Relaxed structures from a DFT study of B on Ga's site at the threading mixed (a+c) dislocation in GaN (P63mc)

They can include metastable forms and reference structures, such as a clean host or a free molecule. Learned potentials proposed many of the starting structures, and made any amorphous part.

The defect in the dipole's cell (BGa335N336), relaxed in r2SCAN:
672
Lattice="19.2073 -19.3712 2.4399 18.9034 19.3712 -3.2153 0 0 10.3674" pbc="T T T"
N 16.962 11.992 -1.865
N 20.18 11.981 -1.763
N 23.329 11.991 -1.8
N 15.485 14.84 -1.809
N 18.734 14.755 -1.658
Ga 13.687 10.165 -1.553
N 21.923 14.754 -1.634
Ga 28.035 7.452 -1.512
Ga 26.437 10.16 -1.376
N 20.631 17.528 -1.43
N 17.457 17.563 -1.442
Ga 16.909 10.117 -1.278
Ga 23.266 10.14 -1.257
Ga 15.347 12.944 -1.317
Ga 21.756 7.431 -1.158
Ga 24.909 7.428 -1.199
Ga 20.151 10.115 -1.226
Ga 24.927 12.903 -1.186
Ga 26.614 4.721 -1.128
Ga 18.55 7.355 -1.136
Ga 18.585 12.885 -1.128
Ga 21.776 12.901 -1.083
Ga 17.162 15.689 -1
Ga 20.341 4.635 -0.909
Ga 23.505 4.666 -0.936
Ga 20.362 15.664 -0.937
Ga 28.59 2.093 -0.792
Ga 25.457 1.922 -0.691
Ga 19.086 18.445 -0.712
Ga 35.339 0.968 -0.63
Ga 32.204 1.264 -0.616
Ga 19.146 1.837 -0.62
Ga 22.303 1.877 -0.627
Ga 30.313 -0.506 -0.486
N 32.565 4.782 -0.377
Ga 21.062 -0.918 -0.291
Ga 24.222 -0.882 -0.317
Ga 27.361 -0.803 -0.331
N 7.08 4.639 -0.279
Ga 12.849 0.535 -0.124
Ga 34.168 3.784 -0.117
N 10.353 4.574 -0.111
N 8.863 7.396 -0.061
Ga 26.215 -3.628 0.026
Ga 9.88 0.834 0.032
Ga 6.732 0.905 0.039
N 31.313 -4.392 0.124
Ga 3.568 0.912 0.051
N 10.528 10.208 0.1
Ga 29.49 -3.55 0.244
N 12.121 7.325 0.221
Ga 16.793 -3.796 0.318
Ga 5.444 3.692 0.264
Ga 8.654 3.661 0.332
N 29.549 4.8 0.264
N 13.716 4.409 0.403
N 27.974 7.471 0.428
N 13.731 10.178 0.421
Ga 7.211 6.468 0.455
Ga 11.927 3.574 0.558
Ga 10.43 6.413 0.641
N 15.333 7.284 0.591
N 26.392 10.18 0.57
Ga 31.279 -6.289 0.727
N 12.199 -4.774 0.723
Ga 31.185 4.081 0.711
N 24.885 7.421 0.746
N 16.93 10.119 0.69
N 20.133 10.122 0.748
N 23.258 10.154 0.709
N 15.382 12.964 0.651
Ga 15.395 -6.586 0.831
N 26.589 4.693 0.814
N 18.57 7.334 0.828
N 21.758 7.393 0.812
N 18.584 12.903 0.834
N 24.881 12.933 0.765
N 10.636 -7.438 0.88
N 17.133 4.508 0.931
Ga 29.6 6.606 0.88
Ga 12.088 9.206 0.867
N 21.75 12.918 0.871
N 33.483 -1.656 1
N 23.519 4.638 1.017
Ga 13.676 6.289 1.018
N 17.141 15.717 0.963
N 20.326 15.696 1.02
N 20.367 4.598 1.053
Ga 28.005 9.274 1.057
Ga 13.7 12.054 1.073
N 7.542 -7.391 1.234
Ga 13.841 -4.066 1.183
Ga 33.134 -3.536 1.247
N 28.645 2.012 1.158
Ga 15.288 9.174 1.19
N 19.044 18.487 1.242
Ga 12.269 -6.587 1.331
N 9.221 -4.671 1.265
N 35.358 1.024 1.33
N 32.236 1.343 1.323
N 19.173 1.79 1.341
N 22.336 1.842 1.33
N 25.494 1.883 1.269
Ga 26.495 6.536 1.311
Ga 24.854 9.255 1.33
Ga 16.94 11.976 1.35
N 30.295 -0.526 1.439
N 16.014 1.636 1.358
Ga 28.189 3.84 1.406
Ga 16.957 6.403 1.406
Ga 18.534 9.206 1.396
Ga 21.716 9.224 1.429
Ga 23.332 11.964 1.436
Ga 15.456 14.794 1.402
Ga 10.681 -9.242 1.493
N 6.154 -4.62 1.494
Ga 20.206 6.47 1.546
Ga 23.352 6.497 1.515
Ga 20.163 11.949 1.464
N 11.201 -1.99 1.563
N 24.247 -0.919 1.638
N 27.376 -0.848 1.618
Ga 15.616 3.508 1.595
Ga 18.71 14.731 1.566
Ga 21.903 14.737 1.593
N 8.055 -1.859 1.683
N 14.766 -1.366 1.707
N 17.908 -1.053 1.727
N 21.086 -0.959 1.667
Ga 35.146 -0.861 1.742
Ga 25.131 3.743 1.685
Ga 9.155 -6.509 1.777
Ga 10.825 -3.827 1.847
N 4.895 -1.84 1.759
N 12.833 0.565 1.806
Ga 18.818 3.663 1.75
Ga 21.998 3.707 1.773
N 34.141 3.867 1.817
Ga 17.433 17.526 1.783
Ga 20.603 17.505 1.797
N 23.036 -3.708 1.948
Ga 32.113 -0.579 1.884
N 19.876 -3.747 2.024
N 26.244 -3.67 1.988
N 3.594 0.937 2.006
N 6.757 0.934 1.994
N 9.896 0.876 1.984
Ga 27.154 1.04 1.99
Ga 30.357 1.477 2.026
N 23.07 -14.727 2.124
Ga 7.759 -3.718 2.132
Ga 17.676 0.835 2.109
Ga 20.811 0.917 2.083
Ga 23.971 0.957 2.05
Ga 33.85 2.013 2.127
N 19.9 -14.723 2.192
N 21.624 -6.485 2.191
N 24.819 -6.457 2.174
N 29.511 -3.555 2.189
N 5.47 3.717 2.222
N 21.63 -11.98 2.271
N 24.829 -11.969 2.254
N 23.27 -9.224 2.263
N 26.49 -9.196 2.322
N 28.061 -6.397 2.325
N 16.771 -3.881 2.256
Ga 4.629 -3.699 2.254
Ga 14.655 0.575 2.253
N 8.686 3.696 2.295
N 16.783 -14.657 2.385
N 18.473 -11.968 2.433
N 20.092 -9.245 2.361
N 18.473 -6.536 2.374
Ga 19.56 -1.879 2.443
Ga 22.721 -1.835 2.388
Ga 25.884 -1.786 2.383
Ga 29.05 -1.662 2.359
Ga 12.88 -1.406 2.407
Ga 9.703 -1.01 2.385
N 7.234 6.488 2.415
Ga 19.609 -18.459 2.525
Ga 16.396 -2.033 2.535
Ga 3.348 -0.93 2.489
Ga 6.52 -0.937 2.451
N 11.96 3.593 2.516
N 31.061 3.762 2.527
N 16.934 -9.255 2.619
N 10.467 6.431 2.608
Ga 21.476 -15.688 2.724
N 31.347 -6.293 2.705
Ga 21.495 -4.619 2.692
Ga 24.672 -4.58 2.67
Ga 11.563 1.696 2.715
Ga 2.046 1.843 2.733
Ga 5.213 1.846 2.711
Ga 8.385 1.814 2.726
Ga 18.336 -15.679 2.838
N 15.332 -11.936 2.752
Ga 23.239 -7.369 2.846
N 15.336 -6.559 2.771
Ga 27.931 -4.492 2.797
N 29.536 6.542 2.819
N 12.126 9.199 2.841
Ga 20.061 -12.92 2.942
Ga 23.223 -12.909 2.854
Ga 21.697 -10.153 2.939
Ga 24.876 -10.124 2.913
Ga 26.446 -7.324 2.902
Ga 18.39 -4.681 2.86
Ga 7.1 4.612 2.942
Ga 32.668 4.684 2.87
Ga 28.088 -10.112 3.038
N 13.78 -9.241 3.009
Ga 20.089 -7.408 2.952
N 13.722 -3.782 3.001
N 13.741 6.3 2.996
N 27.95 9.243 3
N 13.724 12.066 3.047
Ga 18.55 -10.162 3.119
Ga 29.682 -7.271 3.14
Ga 10.361 4.531 3.102
Ga 16.937 -12.885 3.178
N 12.199 -11.895 3.198
Ga 16.966 -7.439 3.235
N 33.123 -3.535 3.202
Ga 8.853 7.38 3.155
N 15.324 9.173 3.163
N 12.207 -6.531 3.271
Ga 15.316 -4.72 3.328
N 28.089 3.747 3.345
N 26.435 6.491 3.254
N 24.816 9.239 3.289
Ga 10.496 10.196 3.312
N 16.961 11.99 3.317
Ga 15.408 -10.143 3.446
N 10.625 -9.21 3.436
Ga 31.369 -4.428 3.362
N 16.986 6.384 3.37
Ga 12.084 7.3 3.43
N 18.556 9.204 3.371
N 21.709 9.213 3.362
N 20.177 11.949 3.435
N 23.328 11.956 3.401
N 15.485 14.838 3.374
N 15.547 3.524 3.531
Ga 29.692 4.747 3.509
N 20.203 6.451 3.516
N 23.309 6.469 3.479
N 18.735 14.749 3.53
N 21.923 14.75 3.546
Ga 13.826 -12.802 3.594
N 25.058 3.691 3.633
Ga 13.763 4.421 3.644
Ga 13.691 10.165 3.633
Ga 13.835 -7.446 3.668
N 9.096 -6.468 3.72
N 35.111 -0.821 3.696
N 18.779 3.637 3.71
N 21.946 3.663 3.726
Ga 28.031 7.449 3.673
N 17.457 17.56 3.743
N 10.73 -3.743 3.783
N 32.083 -0.566 3.82
Ga 15.303 7.293 3.803
Ga 26.423 10.158 3.808
N 20.631 17.525 3.754
Ga 12.257 -10.107 3.866
Ga 16.918 10.116 3.908
Ga 15.348 12.942 3.867
Ga 12.345 -4.731 3.968
N 20.756 0.868 4.037
N 23.906 0.902 4.006
N 27.082 0.981 3.951
N 30.29 1.362 3.966
Ga 18.555 7.356 4.037
Ga 24.902 7.429 3.973
Ga 24.924 12.894 3.999
Ga 10.701 -7.42 4.124
N 7.692 -3.669 4.08
N 17.628 0.798 4.059
N 33.843 2.092 4.077
Ga 17.091 4.562 4.145
Ga 26.613 4.722 4.057
Ga 21.754 7.448 4.144
Ga 20.165 10.103 4.084
Ga 23.251 10.126 4.053
Ga 18.587 12.877 4.057
Ga 21.774 12.895 4.089
N 4.577 -3.66 4.206
Ga 33.465 -1.727 4.22
N 14.619 0.55 4.186
Ga 23.501 4.667 4.248
Ga 17.164 15.685 4.185
Ga 20.363 15.661 4.248
N 22.668 -1.887 4.342
N 25.834 -1.844 4.338
N 28.973 -1.753 4.314
N 12.826 -1.33 4.344
N 9.644 -0.958 4.346
Ga 20.345 4.636 4.273
N 19.509 -1.933 4.398
N 3.297 -0.888 4.443
N 6.462 -0.89 4.407
Ga 28.589 2.094 4.392
N 19.631 -18.426 4.481
Ga 7.568 -7.392 4.473
Ga 9.249 -4.697 4.509
N 16.394 -2.109 4.487
Ga 25.456 1.923 4.494
Ga 19.087 18.444 4.471
N 21.445 -4.66 4.645
N 24.644 -4.616 4.63
Ga 35.337 0.972 4.555
Ga 32.203 1.266 4.568
Ga 15.989 1.715 4.579
Ga 19.147 1.837 4.565
Ga 22.304 1.876 4.556
N 21.494 -15.664 4.678
Ga 6.146 -4.636 4.732
Ga 30.312 -0.506 4.698
N 11.5 1.78 4.674
N 1.997 1.884 4.687
N 5.168 1.887 4.667
N 8.345 1.862 4.683
N 18.342 -15.645 4.788
N 23.233 -12.892 4.808
N 23.22 -7.385 4.801
N 18.314 -4.737 4.805
N 27.921 -4.545 4.768
Ga 11.149 -2.076 4.797
N 32.563 4.784 4.808
N 20.055 -12.902 4.892
N 21.683 -10.15 4.891
N 24.882 -10.121 4.871
N 20.045 -7.427 4.9
N 26.45 -7.341 4.866
Ga 8.023 -1.892 4.91
Ga 14.738 -1.283 4.946
Ga 17.888 -0.99 4.948
Ga 21.062 -0.92 4.893
Ga 24.222 -0.883 4.867
Ga 27.36 -0.803 4.852
N 7.08 4.64 4.905
N 28.114 -10.112 5.004
Ga 4.866 -1.862 4.987
N 16.907 -12.861 5.12
N 18.515 -10.16 5.064
N 29.719 -7.288 5.114
Ga 12.85 0.536 5.06
Ga 34.166 3.786 5.067
N 10.354 4.575 5.073
N 8.864 7.397 5.122
Ga 18.095 -17.509 5.243
N 16.899 -7.469 5.178
Ga 23.012 -3.674 5.175
Ga 26.215 -3.629 5.21
Ga 9.881 0.836 5.216
Ga 3.568 0.914 5.235
Ga 6.732 0.907 5.223
N 15.201 -4.81 5.266
N 31.312 -4.393 5.306
Ga 19.863 -3.707 5.256
N 10.534 10.208 5.285
Ga 19.953 -14.758 5.426
Ga 23.106 -14.754 5.353
N 15.352 -10.159 5.388
Ga 21.624 -6.459 5.423
Ga 24.802 -6.429 5.4
Ga 29.49 -3.55 5.428
Ga 5.444 3.693 5.447
N 29.545 4.803 5.448
N 12.124 7.326 5.405
N 13.758 -12.843 5.534
Ga 21.66 -11.991 5.504
Ga 24.839 -11.977 5.479
Ga 23.276 -9.214 5.492
Ga 26.477 -9.19 5.544
Ga 28.026 -6.376 5.544
Ga 16.792 -3.797 5.502
Ga 8.655 3.662 5.516
Ga 16.856 -14.708 5.626
Ga 20.118 -9.237 5.597
N 13.761 -7.479 5.609
Ga 18.494 -6.508 5.614
N 13.718 4.412 5.588
Ga 7.212 6.469 5.638
N 27.966 7.472 5.613
N 13.747 10.177 5.607
Ga 18.524 -11.986 5.672
Ga 11.929 3.575 5.743
N 12.192 -10.135 5.807
Ga 10.432 6.414 5.825
N 15.339 7.284 5.776
N 26.338 10.172 5.756
N 15.395 12.957 5.836
Ga 16.98 -9.266 5.861
Ga 31.28 -6.29 5.911
N 12.197 -4.777 5.906
Ga 31.181 4.085 5.895
N 24.884 7.421 5.915
N 16.98 10.112 5.876
N 24.851 12.897 5.948
Ga 15.397 -11.972 5.993
Ga 15.394 -6.588 6.016
N 26.586 4.697 5.998
N 18.57 7.333 5.997
N 23.053 10.027 6.043
N 18.615 12.862 6.017
N 21.75 12.921 6.038
N 10.634 -7.441 6.064
N 17.138 4.513 6.115
Ga 29.595 6.61 6.064
N 21.748 7.652 6.126
Ga 12.097 9.207 6.051
N 20.349 9.997 6.075
N 17.153 15.701 6.147
N 33.482 -1.657 6.184
N 20.386 4.65 6.234
N 23.502 4.681 6.199
Ga 13.679 6.292 6.202
Ga 27.975 9.275 6.239
N 20.329 15.691 6.203
Ga 13.835 -9.27 6.253
N 28.644 2.014 6.342
Ga 13.708 12.052 6.258
Ga 12.265 -11.932 6.441
N 7.541 -7.394 6.416
N 9.219 -4.673 6.449
Ga 13.839 -4.069 6.367
Ga 33.135 -3.537 6.431
Ga 15.313 9.174 6.372
N 19.046 18.484 6.425
Ga 12.267 -6.589 6.515
N 35.358 1.023 6.515
N 32.237 1.342 6.507
N 16.016 1.638 6.54
N 19.18 1.812 6.524
N 22.338 1.859 6.514
N 25.489 1.896 6.453
Ga 26.488 6.539 6.496
Ga 24.794 9.235 6.527
Ga 16.957 11.967 6.536
N 30.294 -0.525 6.623
Ga 28.185 3.841 6.59
Ga 16.962 6.407 6.59
Ga 18.594 9.184 6.59
B 21.719 9.214 6.634
Ga 23.285 11.925 6.625
Ga 15.463 14.789 6.586
Ga 10.675 -9.243 6.68
N 6.152 -4.627 6.682
N 11.201 -1.991 6.748
Ga 20.215 6.535 6.731
Ga 23.34 6.556 6.7
Ga 20.213 11.91 6.654
Ga 18.723 14.71 6.747
N 24.247 -0.914 6.822
N 27.374 -0.844 6.802
Ga 15.622 3.51 6.779
Ga 21.905 14.73 6.778
N 8.055 -1.862 6.868
N 4.895 -1.842 6.943
N 14.768 -1.364 6.892
N 17.911 -1.044 6.911
N 21.087 -0.952 6.85
Ga 35.145 -0.862 6.926
Ga 18.833 3.691 6.929
Ga 25.12 3.76 6.865
Ga 9.153 -6.512 6.961
Ga 10.824 -3.829 7.031
N 12.834 0.565 6.99
Ga 22 3.728 6.957
N 34.141 3.866 7.001
Ga 17.438 17.518 6.965
Ga 20.604 17.501 6.98
N 23.036 -3.706 7.132
Ga 32.113 -0.58 7.067
N 18.046 -17.46 7.197
N 19.877 -3.743 7.207
N 26.244 -3.669 7.172
N 3.594 0.936 7.19
N 6.757 0.933 7.178
N 9.896 0.875 7.168
Ga 23.971 0.963 7.233
Ga 27.151 1.045 7.173
Ga 30.357 1.478 7.21
N 23.069 -14.726 7.308
Ga 7.758 -3.722 7.318
Ga 17.682 0.847 7.29
Ga 20.814 0.927 7.265
Ga 33.851 2.012 7.311
N 19.899 -14.722 7.376
N 24.829 -11.968 7.438
N 23.27 -9.223 7.447
N 21.624 -6.484 7.375
N 24.82 -6.456 7.358
N 16.772 -3.878 7.44
Ga 4.628 -3.702 7.438
N 29.51 -3.553 7.371
Ga 14.657 0.577 7.436
N 5.47 3.716 7.406
N 21.63 -11.98 7.455
N 20.092 -9.245 7.545
N 26.491 -9.196 7.506
N 28.063 -6.396 7.51
Ga 29.049 -1.66 7.542
N 8.686 3.696 7.479
N 16.781 -14.656 7.569
N 18.473 -11.967 7.617
N 18.472 -6.535 7.558
Ga 19.562 -1.874 7.626
Ga 22.721 -1.832 7.571
Ga 25.884 -1.784 7.566
Ga 12.882 -1.406 7.591
Ga 9.703 -1.011 7.569
Ga 6.519 -0.938 7.635
N 7.234 6.487 7.599
Ga 19.608 -18.456 7.709
Ga 16.399 -2.028 7.718
Ga 3.348 -0.931 7.673
N 11.961 3.594 7.701
N 31.061 3.762 7.709
N 16.932 -9.254 7.803
N 10.467 6.431 7.791
Ga 21.475 -15.687 7.908
N 15.33 -11.935 7.936
N 31.352 -6.295 7.89
Ga 21.495 -4.617 7.875
Ga 24.672 -4.579 7.853
Ga 11.563 1.695 7.899
Ga 2.046 1.842 7.917
Ga 5.213 1.846 7.895
Ga 8.385 1.813 7.909
Ga 18.335 -15.678 8.022
Ga 23.223 -12.908 8.037
Ga 23.239 -7.368 8.03
N 15.335 -6.558 7.955
Ga 18.39 -4.679 8.043
Ga 27.932 -4.491 7.981
N 29.538 6.543 8.002
N 12.124 9.2 8.023
Ga 20.061 -12.919 8.126
Ga 21.696 -10.152 8.123
Ga 24.877 -10.124 8.097
Ga 20.088 -7.407 8.136
Ga 26.447 -7.324 8.086
Ga 7.1 4.612 8.126
Ga 32.669 4.684 8.053
Ga 28.091 -10.111 8.221
N 13.774 -9.24 8.194
N 13.72 -3.783 8.184
N 13.739 6.3 8.18
N 27.956 9.246 8.179
N 13.723 12.067 8.231
Ga 18.549 -10.161 8.302
Ga 29.685 -7.27 8.324
Ga 10.361 4.53 8.285
Ga 8.852 7.38 8.338
N 15.32 9.175 8.343
N 21.713 9.221 8.312
Ga 16.935 -12.884 8.362
N 12.195 -11.893 8.382
Ga 16.965 -7.437 8.418
N 33.129 -3.538 8.387
N 26.44 6.492 8.44
N 12.202 -6.533 8.455
Ga 15.315 -4.718 8.511
Ga 31.375 -4.43 8.548
N 28.091 3.746 8.528
N 18.533 9.192 8.542
N 24.845 9.229 8.464
Ga 10.494 10.196 8.495
Ga 15.405 -10.141 8.63
N 10.607 -9.211 8.623
N 16.983 6.384 8.557
N 23.333 6.463 8.644
Ga 12.083 7.3 8.614
N 15.545 3.524 8.714
Ga 29.694 4.747 8.692
N 20.179 6.444 8.683
Ga 13.824 -12.799 8.778
N 25.059 3.692 8.812
Ga 13.761 4.42 8.826
Ga 13.832 -7.445 8.852
N 9.083 -6.475 8.905
N 35.115 -0.827 8.879
N 18.777 3.638 8.888
N 21.945 3.669 8.91
N 10.725 -3.747 8.967
N 32.084 -0.569 9.003
Ga 15.3 7.293 8.985
Ga 12.246 -10.105 9.05
N 27.083 0.982 9.134
N 30.291 1.361 9.15
Ga 12.342 -4.732 9.152
N 17.627 0.799 9.241
N 20.756 0.871 9.219
N 23.906 0.904 9.189
Ga 10.693 -7.421 9.309
N 7.683 -3.681 9.264
N 33.845 2.089 9.26
Ga 17.089 4.56 9.328
N 4.576 -3.665 9.389
Ga 33.467 -1.729 9.404
N 14.618 0.55 9.37
N 22.668 -1.886 9.525
N 25.834 -1.843 9.521
N 28.973 -1.752 9.497
N 12.825 -1.331 9.527
N 9.641 -0.962 9.529
N 19.509 -1.932 9.581
N 3.298 -0.891 9.627
N 6.461 -0.893 9.59
N 19.631 -18.427 9.665
Ga 7.552 -7.4 9.66
Ga 9.244 -4.701 9.692
N 16.394 -2.108 9.67
N 21.445 -4.659 9.828
N 24.644 -4.615 9.813
Ga 15.989 1.714 9.763
N 21.494 -15.664 9.862
Ga 6.134 -4.655 9.913
N 11.498 1.778 9.857
N 1.998 1.883 9.871
N 5.168 1.885 9.85
N 8.344 1.861 9.866
N 18.342 -15.645 9.972
N 23.233 -12.892 9.992
N 23.22 -7.384 9.985
N 26.45 -7.34 10.05
N 18.315 -4.736 9.989
N 27.922 -4.544 9.951
Ga 11.147 -2.078 9.98
N 20.055 -12.903 10.076
N 21.683 -10.15 10.074
N 24.882 -10.121 10.055
N 20.045 -7.427 10.084
Ga 8.02 -1.898 10.093
Ga 14.737 -1.283 10.128
Ga 17.888 -0.989 10.132
N 18.516 -10.16 10.248
N 28.113 -10.111 10.187
Ga 4.867 -1.866 10.171
N 16.908 -12.861 10.304
N 29.719 -7.287 10.298
Ga 18.095 -17.51 10.427
N 16.899 -7.468 10.361
N 15.202 -4.809 10.449
Ga 19.863 -3.706 10.439
Ga 23.012 -3.673 10.359
Ga 23.106 -14.754 10.537
Ga 19.953 -14.758 10.61
N 15.354 -10.158 10.572
Ga 21.624 -6.459 10.607
Ga 24.802 -6.429 10.583
N 13.759 -12.842 10.718
Ga 21.66 -11.991 10.688
Ga 24.839 -11.977 10.663
Ga 23.276 -9.214 10.676
Ga 26.477 -9.19 10.727
Ga 28.025 -6.375 10.727
Ga 16.857 -14.708 10.809
Ga 20.119 -9.237 10.781
N 13.762 -7.478 10.792
Ga 18.495 -6.507 10.798
Ga 18.525 -11.986 10.855
N 12.195 -10.134 10.989
Ga 16.981 -9.266 11.044
Ga 15.397 -11.972 11.176
Ga 13.837 -9.269 11.436
Ga 12.267 -11.932 11.624
N 18.047 -17.462 12.381
